Relaxed structures: P63/mmc ScAl3C3(0001) on P3121 Te(10-10)

8 cells of ScAl3C3(0001) on 3 of Te(10-10), with [01-10] along [0001]; the film is strained by +2.8% and +0.2% in the plane and −0.5% along its normal. The learned potential PET-MAD placed the film on the substrate, for up to three pairs of terminations. DFT then relaxed up to 6 Å on each side of the interface, with the rest of the substrate held and the rest of the film rigid, and the same atoms of each slab alone.

The interface (72 Al, 72 C, 24 Sc and 54 Te atoms), relaxed in r2SCAN+rVV10:
222
Lattice="0 5.9503 0 -13.3997 0 0 0 0 60.48" pbc="T T F"
Te -10.651 5.838 6.57
Te -6.184 5.838 6.57
Te -1.718 5.838 6.57
Te -12.331 1.902 7.483
Te -7.864 1.902 7.483
Te -3.398 1.902 7.483
Te -10.583 3.876 8.595
Te -6.116 3.876 8.595
Te -1.65 3.876 8.595
Te -12.827 5.936 10.491
Te -8.36 5.936 10.491
Te -3.894 5.936 10.491
Te -10.118 1.983 11.504
Te -5.651 1.983 11.504
Te -1.185 1.983 11.504
Te -12.807 3.967 12.53
Te -8.341 3.967 12.53
Te -3.874 3.967 12.53
Te -10.574 0 14.346
Te -6.107 0 14.346
Te -1.641 0 14.346
Te -12.351 1.983 15.372
Te -7.885 1.983 15.372
Te -3.418 1.983 15.372
Te -10.574 3.967 16.398
Te -6.107 3.967 16.398
Te -1.641 3.967 16.398
Te -12.807 0 18.214
Te -8.341 0 18.214
Te -3.874 0 18.214
Te -10.118 1.983 19.24
Te -5.651 1.983 19.24
Te -1.185 1.983 19.24
Te -12.807 3.967 20.266
Te -8.341 3.967 20.266
Te -3.874 3.967 20.266
Te -10.574 0 22.082
Te -6.107 0 22.082
Te -1.641 0 22.082
Te -12.351 1.983 23.109
Te -7.885 1.983 23.109
Te -3.418 1.983 23.109
Te -6.06 3.916 24.083
Te -10.677 4 24.128
Te -1.748 3.993 24.103
Te -8.28 5.37 25.857
Te -6.471 1.338 26.937
Te -0.292 0.839 27.001
Te -10.15 1.274 26.993
Te -3.296 0.937 27.055
Te -0.835 3.554 27.633
Te -11.623 4.011 28.798
Te -5.296 4.004 28.816
Te -8.248 4.027 28.889
Sc -8.408 1.183 29.546
Sc -11.769 1.128 29.565
Sc -5.034 1.139 29.596
Sc -1.731 1.443 29.705
C -11.747 3.291 30.824
C -5.117 3.292 30.824
C -10.093 0.438 30.943
C -0.035 0.444 30.91
C -8.389 3.296 30.915
C -6.74 0.444 30.959
C -3.41 0.443 30.964
C -1.724 3.232 31.104
Al -1.717 5.204 31.435
Al -11.784 5.229 31.54
Al -10.086 2.417 31.554
Al -6.742 2.388 31.595
Al -3.442 2.439 31.595
Al -0.004 2.425 31.589
Al -5.079 5.226 31.552
Al -8.412 5.255 31.55
Al -10.101 0.404 33.439
Al -3.38 0.391 33.392
Al -0.06 0.391 33.438
Al -1.721 3.356 33.395
Al -6.739 0.4 33.471
C -11.769 5.321 33.545
C -1.718 5.326 33.531
C -10.09 2.387 33.553
C -6.745 2.38 33.577
C -3.437 2.364 33.582
C -0.007 2.361 33.58
C -8.422 5.339 33.557
C -5.072 5.318 33.553
Al -8.416 3.39 33.694
Al -11.768 3.378 33.759
Al -5.073 3.379 33.779
Al -10.095 2.369 35.563
Al -6.745 2.369 35.563
Al -3.395 2.369 35.563
Al -0.045 2.369 35.563
Al -11.77 5.344 35.563
Al -8.42 5.344 35.563
Al -5.07 5.344 35.563
Al -1.72 5.344 35.563
C -10.095 0.391 36.261
C -6.745 0.391 36.261
C -3.395 0.391 36.261
C -0.045 0.391 36.261
C -11.77 3.367 36.261
C -8.42 3.367 36.261
C -5.07 3.367 36.261
C -1.72 3.367 36.261
Sc -11.77 1.367 37.715
Sc -8.42 1.367 37.715
Sc -5.07 1.367 37.715
Sc -1.72 1.367 37.715
Sc -10.095 4.342 37.715
Sc -6.745 4.342 37.715
Sc -3.395 4.342 37.715
Sc -0.045 4.342 37.715
C -10.095 2.342 39.171
C -6.745 2.342 39.171
C -3.395 2.342 39.171
C -0.045 2.342 39.171
C -11.77 5.317 39.171
C -8.42 5.317 39.171
C -5.07 5.317 39.171
C -1.72 5.317 39.171
Al -10.095 0.365 39.866
Al -6.745 0.365 39.866
Al -3.395 0.365 39.866
Al -0.045 0.365 39.866
Al -11.77 3.34 39.866
Al -8.42 3.34 39.866
Al -5.07 3.34 39.866
Al -1.72 3.34 39.866
C -10.095 0.371 41.867
C -6.745 0.371 41.867
C -3.395 0.371 41.867
C -0.045 0.371 41.867
Al -10.095 2.334 41.864
Al -6.745 2.334 41.864
Al -3.395 2.334 41.864
Al -0.045 2.334 41.864
C -11.77 3.346 41.867
C -8.42 3.346 41.867
C -5.07 3.346 41.867
C -1.72 3.346 41.867
Al -11.77 5.31 41.864
Al -8.42 5.31 41.864
Al -5.07 5.31 41.864
Al -1.72 5.31 41.864
Al -10.095 0.365 43.867
Al -6.745 0.365 43.867
Al -3.395 0.365 43.867
Al -0.045 0.365 43.867
Al -11.77 3.34 43.867
Al -8.42 3.34 43.867
Al -5.07 3.34 43.867
Al -1.72 3.34 43.867
C -10.095 2.342 44.565
C -6.745 2.342 44.565
C -3.395 2.342 44.565
C -0.045 2.342 44.565
C -11.77 5.317 44.565
C -8.42 5.317 44.565
C -5.07 5.317 44.565
C -1.72 5.317 44.565
Sc -11.77 1.367 46.019
Sc -8.42 1.367 46.019
Sc -5.07 1.367 46.019
Sc -1.72 1.367 46.019
Sc -10.095 4.342 46.019
Sc -6.745 4.342 46.019
Sc -3.395 4.342 46.019
Sc -0.045 4.342 46.019
C -10.095 0.392 47.475
C -6.745 0.392 47.475
C -3.395 0.392 47.475
C -0.045 0.392 47.475
C -11.77 3.367 47.475
C -8.42 3.367 47.475
C -5.07 3.367 47.475
C -1.72 3.367 47.475
Al -10.095 2.369 48.17
Al -6.745 2.369 48.17
Al -3.395 2.369 48.17
Al -0.045 2.369 48.17
Al -11.77 5.344 48.17
Al -8.42 5.344 48.17
Al -5.07 5.344 48.17
Al -1.72 5.344 48.17
C -11.771 5.334 50.128
C -8.421 5.334 50.128
C -5.071 5.334 50.128
C -1.721 5.334 50.128
Al -10.096 0.405 50.155
Al -6.746 0.405 50.155
Al -3.396 0.405 50.155
Al -0.046 0.405 50.155
C -10.096 2.365 50.228
C -6.746 2.365 50.228
C -3.397 2.365 50.228
C -0.047 2.365 50.228
Al -11.771 3.369 50.245
Al -8.421 3.369 50.245
Al -5.072 3.369 50.245
Al -1.722 3.369 50.245
Al -11.771 5.476 52.08
Al -8.421 5.476 52.08
Al -5.071 5.476 52.08
Al -1.721 5.476 52.08
Al -10.096 2.237 52.33
Al -6.746 2.237 52.33
Al -3.396 2.237 52.33
Al -0.046 2.237 52.33
C -10.096 0.283 52.736
C -6.746 0.283 52.736
C -3.396 0.283 52.736
C -0.046 0.283 52.736
C -11.769 3.484 52.908
C -8.419 3.484 52.908
C -5.069 3.484 52.908
C -1.719 3.484 52.908
Sc -10.096 4.487 53.946
Sc -6.746 4.487 53.946
Sc -3.396 4.487 53.946
Sc -0.046 4.487 53.946

The strained slab of P63/mmc ScAl3C3(0001) alone (72 Al, 72 C and 24 Sc atoms), relaxed in r2SCAN+rVV10:
168
Lattice="0 5.9503 0 -13.3997 0 0 0 0 38.4" pbc="T T F"
Sc -11.765 1.452 7.119
Sc -5.065 1.452 7.119
Sc -8.415 1.509 7.17
Sc -1.715 1.509 7.17
C -10.088 0.479 8.136
C -6.741 0.479 8.137
C -3.389 0.479 8.137
C -0.041 0.479 8.136
C -11.765 3.263 8.237
C -5.065 3.263 8.237
C -8.415 3.259 8.404
C -1.715 3.259 8.404
Al -11.765 5.187 8.765
Al -8.415 5.215 8.771
Al -5.065 5.187 8.765
Al -1.715 5.215 8.771
Al -10.126 2.492 8.989
Al -6.704 2.492 8.989
Al -3.426 2.492 8.989
Al -0.004 2.492 8.989
Al -8.415 3.363 10.847
Al -1.715 3.363 10.847
Al -10.089 0.39 10.881
Al -6.74 0.39 10.881
Al -3.39 0.39 10.881
Al -0.04 0.39 10.881
C -11.764 5.326 10.857
C -8.415 5.335 10.862
C -5.065 5.325 10.857
C -1.715 5.335 10.862
C -10.099 2.351 10.956
C -6.73 2.351 10.956
C -3.399 2.351 10.956
C -0.03 2.351 10.956
Al -11.765 3.369 11.009
Al -5.065 3.369 11.01
Al -10.089 2.36 12.915
Al -6.739 2.36 12.915
Al -3.389 2.36 12.915
Al -0.04 2.36 12.915
Al -11.764 5.335 12.915
Al -8.414 5.335 12.915
Al -5.064 5.335 12.915
Al -1.714 5.335 12.915
C -10.089 0.382 13.614
C -6.74 0.382 13.614
C -3.39 0.382 13.614
C -0.04 0.382 13.614
C -11.764 3.358 13.614
C -8.414 3.358 13.614
C -5.065 3.358 13.614
C -1.715 3.358 13.614
Sc -11.765 1.358 15.067
Sc -8.415 1.358 15.067
Sc -5.065 1.358 15.067
Sc -1.715 1.358 15.067
Sc -10.09 4.333 15.067
Sc -6.74 4.333 15.067
Sc -3.39 4.333 15.067
Sc -0.04 4.333 15.067
C -10.089 2.333 16.523
C -6.74 2.333 16.523
C -3.39 2.333 16.523
C -0.04 2.333 16.523
C -11.764 5.308 16.523
C -8.414 5.308 16.523
C -5.065 5.308 16.523
C -1.715 5.308 16.523
Al -10.089 0.356 17.219
Al -6.739 0.356 17.219
Al -3.39 0.356 17.219
Al -0.04 0.356 17.219
Al -11.764 3.331 17.219
Al -8.414 3.331 17.219
Al -5.064 3.331 17.219
Al -1.715 3.331 17.219
C -10.09 0.362 19.219
C -6.74 0.362 19.219
C -3.39 0.362 19.219
C -0.04 0.362 19.219
Al -10.09 2.325 19.217
Al -6.74 2.325 19.217
Al -3.39 2.325 19.217
Al -0.04 2.325 19.217
C -11.765 3.337 19.219
C -8.415 3.337 19.219
C -5.065 3.337 19.219
C -1.715 3.337 19.219
Al -11.765 5.301 19.217
Al -8.415 5.301 19.217
Al -5.065 5.301 19.217
Al -1.715 5.301 19.217
Al -10.089 0.356 21.219
Al -6.739 0.356 21.219
Al -3.39 0.356 21.219
Al -0.04 0.356 21.219
Al -11.764 3.331 21.219
Al -8.414 3.331 21.219
Al -5.065 3.331 21.219
Al -1.715 3.331 21.219
C -10.089 2.333 21.917
C -6.74 2.333 21.917
C -3.39 2.333 21.917
C -0.04 2.333 21.917
C -11.764 5.308 21.917
C -8.415 5.308 21.917
C -5.065 5.308 21.917
C -1.715 5.308 21.917
Sc -11.765 1.358 23.371
Sc -8.415 1.358 23.371
Sc -5.065 1.358 23.371
Sc -1.715 1.358 23.371
Sc -10.09 4.333 23.371
Sc -6.74 4.333 23.371
Sc -3.39 4.333 23.371
Sc -0.04 4.333 23.371
C -10.09 0.383 24.827
C -6.74 0.383 24.827
C -3.39 0.383 24.827
C -0.04 0.383 24.827
C -11.765 3.358 24.827
C -8.415 3.358 24.827
C -5.065 3.358 24.827
C -1.715 3.358 24.827
Al -10.089 2.36 25.523
Al -6.739 2.36 25.523
Al -3.39 2.36 25.523
Al -0.04 2.36 25.523
Al -11.764 5.335 25.523
Al -8.414 5.335 25.523
Al -5.065 5.335 25.523
Al -1.715 5.335 25.523
Al -10.091 0.396 27.507
Al -6.741 0.396 27.507
Al -3.391 0.396 27.507
Al -0.041 0.396 27.507
C -11.766 5.325 27.48
C -8.416 5.325 27.48
C -5.066 5.325 27.48
C -1.716 5.325 27.48
C -10.091 2.356 27.58
C -6.741 2.356 27.58
C -3.391 2.356 27.58
C -0.041 2.356 27.58
Al -11.766 3.36 27.598
Al -8.416 3.36 27.598
Al -5.066 3.36 27.598
Al -1.716 3.36 27.598
Al -11.765 5.467 29.433
Al -8.415 5.467 29.433
Al -5.065 5.467 29.433
Al -1.716 5.467 29.433
Al -10.091 2.228 29.682
Al -6.741 2.228 29.682
Al -3.391 2.228 29.682
Al -0.041 2.228 29.682
C -10.09 0.274 30.089
C -6.74 0.274 30.089
C -3.39 0.274 30.089
C -0.041 0.274 30.089
C -11.764 3.475 30.26
C -8.414 3.475 30.26
C -5.064 3.475 30.26
C -1.714 3.475 30.26
Sc -10.091 4.478 31.298
Sc -6.741 4.478 31.298
Sc -3.391 4.478 31.298
Sc -0.041 4.478 31.298
